Relaxed structures from a DFT study of interstitial H near the interface of nitrided SiO2 on the polar faces of 4H-SiC

They can include metastable forms and reference structures, such as a clean host or a free molecule. Learned potentials proposed many of the starting structures, and made any amorphous part.

A periodic cell (C166H7N26O124Si244, net moment 1 μB), relaxed in HSE06:
567
Lattice="10.6704 11.089 0 -11.524 11.089 0 -0.4669 -0.38 26.8402" pbc="T T T"
C -3.53 11.788 0.562
C 7.563 11.788 0.56
C 3.29 7.292 0.707
C 0.206 7.944 0.697
C -9.49 13.148 0.73
C 1.607 13.15 0.734
C 2.864 18.379 0.71
C -0.221 19.031 0.699
C -0.965 2.937 0.82
C -4.758 6.515 0.768
C -1.391 14.027 0.825
C -5.186 17.605 0.768
C 1.217 5.058 0.885
N -2.72 8.785 0.914
N 8.375 8.784 0.915
N -5.688 9.564 0.896
N 5.407 9.565 0.897
N -0.55 10.969 0.925
N 10.546 10.966 0.922
C 0.79 16.146 0.89
N -1.847 5.822 1.031
N -8.644 10.246 0.966
N 2.452 10.249 0.968
N -6.513 12.464 0.951
N 4.582 12.465 0.953
N -4.425 14.696 0.999
N 6.671 14.695 0.997
N -7.326 15.372 0.999
N 3.769 15.372 1.002
N -2.275 16.911 1.037
Si -6.068 7.852 1.307
Si 5.028 7.854 1.308
Si -1.048 9.287 1.32
Si -3.99 10.006 1.278
Si 7.105 10.006 1.278
Si -1.791 12.222 1.332
Si 9.305 12.22 1.327
Si -1.476 20.373 1.319
Si 0.768 3.331 1.443
Si 2.948 5.517 1.444
Si -3.048 7.075 1.423
Si 1.993 8.549 1.352
Si -6.955 10.756 1.386
Si 4.141 10.757 1.39
Si -9.944 11.411 1.378
Si 1.153 11.413 1.383
Si -4.838 12.99 1.372
Si 6.257 12.99 1.373
Si -7.76 13.677 1.384
Si 3.335 13.677 1.39
Si 2.521 16.604 1.449
Si -3.477 18.163 1.427
Si 1.566 19.637 1.351
Si -2.319 4.134 1.453
Si -0.159 6.248 1.486
Si 0.341 14.42 1.45
Si -2.746 15.223 1.459
Si -5.678 15.866 1.459
Si 5.418 15.865 1.459
Si -0.586 17.336 1.491
C -6.103 7.771 3.217
C 4.994 7.772 3.218
C 1.992 8.497 3.246
C -0.969 9.239 3.229
C -3.965 10.029 3.203
C 7.13 10.028 3.204
C -1.837 12.222 3.234
C 9.258 12.22 3.228
C 1.565 19.583 3.245
C -1.397 20.324 3.228
C 0.748 3.333 3.307
C -2.264 4.086 3.316
C 2.884 5.565 3.31
C -0.118 6.288 3.335
C -3.117 7.056 3.294
C -6.954 10.732 3.268
C 4.142 10.732 3.272
C -9.945 11.466 3.264
C 1.153 11.468 3.271
C -4.81 12.944 3.26
C 6.285 12.943 3.261
C -7.809 13.679 3.275
C 3.287 13.679 3.281
C 0.322 14.421 3.316
C -2.69 15.175 3.323
C -5.665 15.917 3.322
C 5.43 15.916 3.322
C 2.456 16.652 3.315
C -0.546 17.374 3.34
C -3.545 18.143 3.3
Si 0.301 1.604 3.895
Si 2.455 3.829 3.924
Si -0.548 4.56 3.934
Si -3.539 5.328 3.934
Si 4.585 6.063 3.92
Si 1.592 6.787 3.922
Si -1.407 7.539 3.918
Si -4.397 8.298 3.872
Si 6.699 8.297 3.876
Si -7.388 9.004 3.876
Si 3.71 9.004 3.88
Si 0.724 9.74 3.891
Si -2.257 10.488 3.863
Si 8.839 10.484 3.859
Si -5.246 11.228 3.891
Si 5.851 11.228 3.894
Si -8.237 11.958 3.903
Si 2.861 11.958 3.911
Si -0.125 12.693 3.906
Si -3.114 13.44 3.909
Si 7.982 13.44 3.902
Si -6.096 14.177 3.911
Si 5.001 14.177 3.915
Si 2.028 14.917 3.933
Si -0.975 15.648 3.944
Si -3.964 16.415 3.942
Si 4.156 17.151 3.922
Si 1.164 17.874 3.925
Si -1.833 18.624 3.924
Si 0.295 20.826 3.885
C 0.3 1.607 5.784
C 2.448 3.835 5.804
C -0.547 4.57 5.809
C -3.538 5.325 5.811
C 4.581 6.062 5.803
C 1.589 6.792 5.809
C -1.408 7.539 5.802
C -4.401 8.283 5.776
C 6.696 8.28 5.782
C -7.388 9.002 5.78
C 3.711 9.002 5.784
C 0.729 9.739 5.788
C -2.258 10.483 5.769
C 8.837 10.476 5.763
C -5.248 11.225 5.788
C 5.85 11.224 5.792
C -8.235 11.962 5.793
C 2.864 11.961 5.803
C -0.124 12.697 5.797
C -3.11 13.438 5.8
C 7.987 13.439 5.79
C -6.092 14.181 5.795
C 5.005 14.18 5.802
C 2.021 14.922 5.815
C -0.973 15.654 5.822
C -3.963 16.409 5.821
C 4.152 17.15 5.806
C 1.16 17.877 5.812
C -1.834 18.621 5.809
C 0.299 20.824 5.78
Si 0.737 3.335 6.41
Si -2.262 4.083 6.408
Si 2.877 5.563 6.42
Si -0.127 6.305 6.414
Si -3.117 7.051 6.421
Si -6.101 7.784 6.418
Si 4.995 7.782 6.425
Si 2.009 8.514 6.431
Si -0.978 9.26 6.419
Si -3.967 9.998 6.408
Si 7.13 9.996 6.412
Si -6.957 10.727 6.412
Si 4.142 10.725 6.419
Si -9.943 11.458 6.399
Si 1.157 11.462 6.416
Si -1.831 12.202 6.412
Si 9.264 12.196 6.396
Si -4.818 12.947 6.418
Si 6.283 12.947 6.418
Si -7.797 13.689 6.412
Si 3.3 13.687 6.426
Si 0.312 14.423 6.428
Si -2.686 15.167 6.426
Si -5.672 15.911 6.427
Si 5.427 15.912 6.424
Si 2.447 16.65 6.429
Si -0.551 17.388 6.428
Si -3.544 18.136 6.428
Si 1.579 19.601 6.426
Si -1.405 20.343 6.418
C -1.405 1.101 8.272
C 0.737 3.337 8.29
C -2.267 4.089 8.278
C -5.244 4.822 8.308
C 2.879 5.563 8.296
C -0.132 6.311 8.289
C -3.113 7.047 8.311
C -6.101 7.779 8.304
C 4.993 7.775 8.315
C -9.096 8.51 8.32
C 2.007 8.514 8.329
C -0.975 9.263 8.311
C -3.969 9.995 8.298
C 7.128 9.991 8.304
C -6.961 10.725 8.305
C 4.139 10.722 8.313
C -9.941 11.452 8.277
C 1.16 11.462 8.299
C -1.829 12.202 8.296
C -4.822 12.95 8.302
C 6.285 12.95 8.303
C -7.793 13.693 8.287
C 3.304 13.689 8.307
C 0.315 14.426 8.31
C -2.689 15.17 8.303
C -5.677 15.909 8.312
C 2.447 16.65 8.31
C -0.555 17.389 8.307
C -3.542 18.131 8.319
C -1.403 20.344 8.311
Si -1.003 2.836 8.861
Si -3.962 3.592 8.93
Si 1.165 5.097 8.888
Si -1.827 5.805 8.93
Si -4.821 6.549 8.937
Si -7.806 7.286 8.945
Si -2.683 8.775 8.937
Si -5.676 9.497 8.937
Si 5.421 9.492 8.948
Si -8.67 10.233 8.948
Si -11.639 10.98 8.932
Si -0.54 10.984 8.944
Si -3.54 11.719 8.927
Si 7.564 11.715 8.93
Si 4.579 12.448 8.93
Si -6.532 12.453 8.929
Si -9.49 13.166 8.881
Si 1.601 13.177 8.922
Si -1.408 13.932 8.908
Si -4.396 14.678 8.932
Si -7.381 15.415 8.946
Si 3.725 15.418 8.944
Si 0.736 16.17 8.925
Si -2.255 16.892 8.943
Si -5.252 17.633 8.947
Si -3.111 19.858 8.942
Si 3.288 7.28 8.96
Si 0.293 8.023 8.954
Si 2.429 10.239 8.965
Si -0.135 19.103 8.96
C -1.01 2.832 10.707
C 1.165 5.109 10.747
C -9.482 13.154 10.739
C -3.951 3.596 10.821
C -1.822 5.801 10.829
C -4.815 6.55 10.829
C -7.809 7.287 10.838
C -2.681 8.784 10.828
C -5.684 9.489 10.832
C 5.413 9.48 10.847
C -11.632 10.985 10.834
C -0.535 10.993 10.845
C -3.546 11.725 10.813
C 7.569 11.717 10.823
C 4.586 12.442 10.812
C -6.545 12.451 10.818
C 1.617 13.17 10.798
C -1.4 13.935 10.777
C -4.396 14.68 10.817
C 3.736 15.423 10.842
C 0.743 16.18 10.803
C -2.255 16.887 10.84
C -5.251 17.631 10.841
C -3.11 19.865 10.833
C 3.278 7.271 10.864
C 0.279 8.019 10.861
C -8.681 10.225 10.856
C 2.419 10.236 10.879
C -7.381 15.417 10.853
C -0.15 19.092 10.871
Si 0.732 3.334 11.135
Si 0.337 14.43 11.316
Si -1.384 1.14 11.428
Si -2.226 4.063 11.43
Si -3.102 7.052 11.428
Si -3.982 10.003 11.44
Si 7.12 9.998 11.45
Si -6.966 10.724 11.446
Si -1.829 12.225 11.425
Si -4.842 12.957 11.42
Si 6.287 12.959 11.428
Si 3.316 13.683 11.431
Si -2.676 15.151 11.428
Si -3.536 18.136 11.437
Si -5.219 4.826 11.464
Si 2.842 5.541 11.488
Si -0.12 6.277 11.486
Si 4.984 7.75 11.494
Si -6.105 7.76 11.476
Si -9.114 8.492 11.479
Si 1.983 8.497 11.49
Si -0.979 9.283 11.476
Si 4.142 10.726 11.46
Si -9.937 11.481 11.493
Si 1.155 11.49 11.53
Si -7.827 13.687 11.451
Si -5.664 15.907 11.475
Si 2.444 16.654 11.463
Si -0.555 17.351 11.519
Si -1.407 20.364 11.474
C 0.733 3.328 12.857
C 0.383 14.431 13.102
C -1.361 1.167 13.325
C -2.185 4.049 13.346
C -3.091 7.064 13.29
C -4.001 10.011 13.323
C 7.107 10.009 13.334
C -6.98 10.705 13.332
C -1.846 12.243 13.295
C -4.88 12.962 13.283
C 6.287 12.969 13.295
C 3.354 13.683 13.303
C -2.675 15.125 13.313
C -3.53 18.148 13.3
C -5.168 4.839 13.375
C 2.819 5.501 13.425
C -0.128 6.252 13.438
C -6.113 7.739 13.395
C 4.963 7.722 13.415
C -9.136 8.473 13.363
C 1.964 8.485 13.374
C -0.989 9.317 13.385
C 4.132 10.717 13.35
C -7.849 13.699 13.357
C -5.631 15.918 13.391
C 2.46 16.657 13.363
C -1.415 20.398 13.381
C -9.939 11.501 13.475
C 1.141 11.518 13.533
C -0.576 17.309 13.486
Si 2.029 14.896 13.829
Si 0.36 1.838 13.879
Si -2.673 2.355 13.914
Si 2.206 3.734 13.874
Si -0.37 4.381 13.887
Si -3.417 5.336 13.909
Si -7.418 8.977 13.912
Si 3.679 8.986 13.928
Si -2.317 10.55 13.927
Si 8.802 10.553 13.937
Si -5.296 11.241 13.925
Si 5.831 11.255 13.936
Si -3.17 13.431 13.888
Si -3.873 16.42 13.912
Si -6.506 5.991 14.028
Si -1.417 7.586 13.952
Si -4.392 8.272 13.953
Si 6.695 8.266 13.965
Si -8.204 11.974 13.986
Si 2.908 11.996 13.997
Si -0.184 12.883 13.968
Si -6.123 14.212 13.978
Si 5.045 14.218 13.967
Si -0.921 15.424 13.975
Si -1.85 18.671 13.963
Si 4.544 5.96 14.052
Si 1.564 6.732 14.082
Si -10.38 9.739 14.055
Si 0.715 9.743 14.075
Si 1.142 17.806 14.079
C 0.734 3.296 15.171
H -4.38 8.268 15.433
H 6.71 8.265 15.445
C -0.55 14.121 15.411
O -3.129 5.457 15.523
O -7.607 8.933 15.535
O -3.246 13.265 15.522
O -3.533 16.539 15.52
O -2.696 2.192 15.553
O 3.48 8.944 15.55
O -2.575 10.744 15.561
O 8.548 10.741 15.569
O -7.916 12.056 15.611
O 3.219 12.096 15.616
O 4.545 5.67 15.691
N -1.589 7.779 15.664
N -5.272 11.475 15.67
N 5.876 11.516 15.675
N -6.177 14.184 15.739
N 4.97 14.211 15.727
O 4.147 16.786 15.666
N -2.019 18.884 15.673
N 0.734 9.424 15.817
H 0.427 14.402 15.82
N 0.318 20.517 15.799
N 1.63 6.795 15.861
N 1.214 17.879 15.859
Si -3.655 11.827 16.166
Si 7.498 11.85 16.179
H -1.233 13.935 16.228
H 0.718 3.266 16.258
Si -8.961 8.437 16.276
Si 2.128 8.437 16.287
Si -6.501 12.546 16.274
Si 4.64 12.58 16.274
Si -2.104 6.323 16.424
Si -2.532 17.427 16.43
O -0.736 5.446 16.696
Si -0.619 8.774 16.696
Si -6.517 15.577 16.726
Si 4.589 15.599 16.706
O -1.161 16.567 16.727
Si -1.035 19.881 16.69
Si 0.609 6.259 17.178
Si 0.193 17.368 17.187
O -4.978 5.189 17.695
O -2.876 6.774 17.74
O 0.024 7.683 17.722
O -3.64 11.959 17.743
O -5.396 16.257 17.694
O -3.318 17.874 17.737
O -0.377 18.8 17.718
O -8.504 8.441 17.803
O 2.58 8.431 17.815
O -1.318 9.7 17.821
O 7.487 11.956 17.759
O -7.598 15.021 17.84
O 3.502 15.029 17.813
O -1.726 20.807 17.818
O -6.649 12.597 17.89
O 4.492 12.628 17.89
Si -4.221 6.352 18.515
Si -4.654 17.432 18.514
O 1.154 5.661 18.607
O 0.737 16.765 18.613
O -5.135 7.677 18.698
O 5.944 7.659 18.698
Si -7.538 13.67 18.747
Si 3.577 13.688 18.735
O -0.136 11.753 18.81
O 0.255 0.685 18.851
O 2.099 13.077 18.938
O -9.027 13.088 18.953
Si -1.079 10.49 19.206
Si 10.008 10.483 19.22
Si -8.637 8.87 19.338
O -5.064 10.34 19.31
O 6.014 10.33 19.294
Si -3.907 11.478 19.252
Si 7.185 11.457 19.255
Si 2.46 8.857 19.352
O -9.05 10.432 19.351
O 2.071 10.424 19.376
Si -9.816 11.843 19.567
Si 1.302 11.838 19.554
Si -5.567 8.845 19.734
Si 5.525 8.833 19.732
O 8.554 10.806 19.765
O -2.519 10.867 19.756
O -3.655 5.807 19.92
O -4.078 16.893 19.916
Si 0.677 6.379 20.024
O -7.158 8.799 19.969
O 3.938 8.771 19.984
Si 0.257 17.48 20.028
O -0.958 6.203 20.12
O 1.419 7.842 20.082
O -4.117 12.823 20.116
O 6.983 12.797 20.129
O -1.38 17.303 20.121
O 1.002 18.942 20.079
O -6.916 13.856 20.218
O 4.186 13.888 20.211
O -0.382 9.845 20.558
O -0.808 20.926 20.567
Si -2.295 5.5 20.741
Si -2.718 16.601 20.743
O -2.178 3.872 20.834
O -2.601 14.973 20.848
O -4.896 8.467 21.145
O 6.217 8.468 21.136
O -10.093 11.965 21.171
O 0.995 11.979 21.152
Si -3.187 2.694 21.322
Si -3.617 13.796 21.321
O 1.186 5.673 21.396
O 0.763 16.773 21.399
Si -6.402 13.696 21.737
Si 4.694 13.704 21.73
Si -10.885 10.697 21.832
Si 0.209 10.711 21.821
O -4.988 14.477 21.871
O 6.116 14.469 21.873
O -3.464 10.404 22.148
O -2.532 6.09 22.218
O 7.625 10.41 22.163
O -6.075 12.167 22.177
O 5.007 12.169 22.163
O -2.961 17.203 22.213
O -2.465 1.833 22.492
Si -4.475 9.205 22.499
Si 6.616 9.206 22.497
O -2.904 12.924 22.486
O 3.565 14.214 22.75
O -0.566 0.079 22.774
O -9.839 9.93 22.804
O 1.258 9.947 22.794
O -0.994 11.182 22.766
O -7.534 14.208 22.752
Si 1.291 5.78 23
Si -2.555 11.425 22.994
Si 8.546 11.423 23.003
Si 0.866 16.872 23.003
O -5.743 9.823 23.275
O 5.335 9.822 23.255
O -3.745 8.141 23.421
O 7.337 8.146 23.432
O 1.84 4.367 23.525
Si -3.362 6.589 23.487
O 2.338 6.916 23.461
Si 4.864 11.332 23.54
O 1.414 15.458 23.525
Si -3.792 17.686 23.489
O 1.912 18.008 23.467
Si -6.227 11.33 23.553
O -4.698 5.699 23.688
O -5.122 16.787 23.689
O -0.092 6.111 23.756
O -0.519 17.199 23.757
O -7.788 11.3 23.88
O 3.307 11.307 23.882
Si 3.188 3.664 24.032
Si 2.761 14.754 24.032
Si -9.058 10.364 24.163
Si 2.036 10.37 24.157
O -2.91 11.107 24.558
O 8.196 11.107 24.569
O -6.513 7.318 24.691
O 4.582 7.318 24.685
O 4.195 4.685 24.776
Si -5.805 5.865 24.839
Si 5.291 5.866 24.838
O -2.454 6.53 24.802
Si -8.107 7.526 24.803
Si 2.988 7.528 24.797
O -5.38 11.964 24.801
O 5.722 11.959 24.785
O 3.768 15.775 24.778
O -2.88 17.624 24.801
O -8.538 9.057 24.931
O 2.554 9.059 24.919
Si -0.971 6.047 25.111
O -10.004 11.233 25.134
O 1.091 11.235 25.134
O -8.876 13.634 25.07
O 2.221 13.636 25.07
Si -1.398 17.137 25.113
O -0.045 2.169 25.233
O -0.471 13.262 25.238
O -2.817 2.363 25.369
O -3.24 13.45 25.371
O -1.118 4.47 25.491
Si -3.915 11.953 25.524
Si 7.18 11.953 25.522
O -1.548 15.561 25.494
Si 1.433 1.661 25.693
Si 1.007 12.752 25.696
Si -1.357 2.911 25.844
Si -1.783 14.002 25.849
O 2.543 6.725 26.143
O -0.301 7.14 26.145
O 2.118 17.808 26.146
O -0.726 18.227 26.147
O -4.994 5.872 26.228
O -5.423 16.966 26.228
H 0.789 4.684 26.636
H 0.361 15.772 26.641
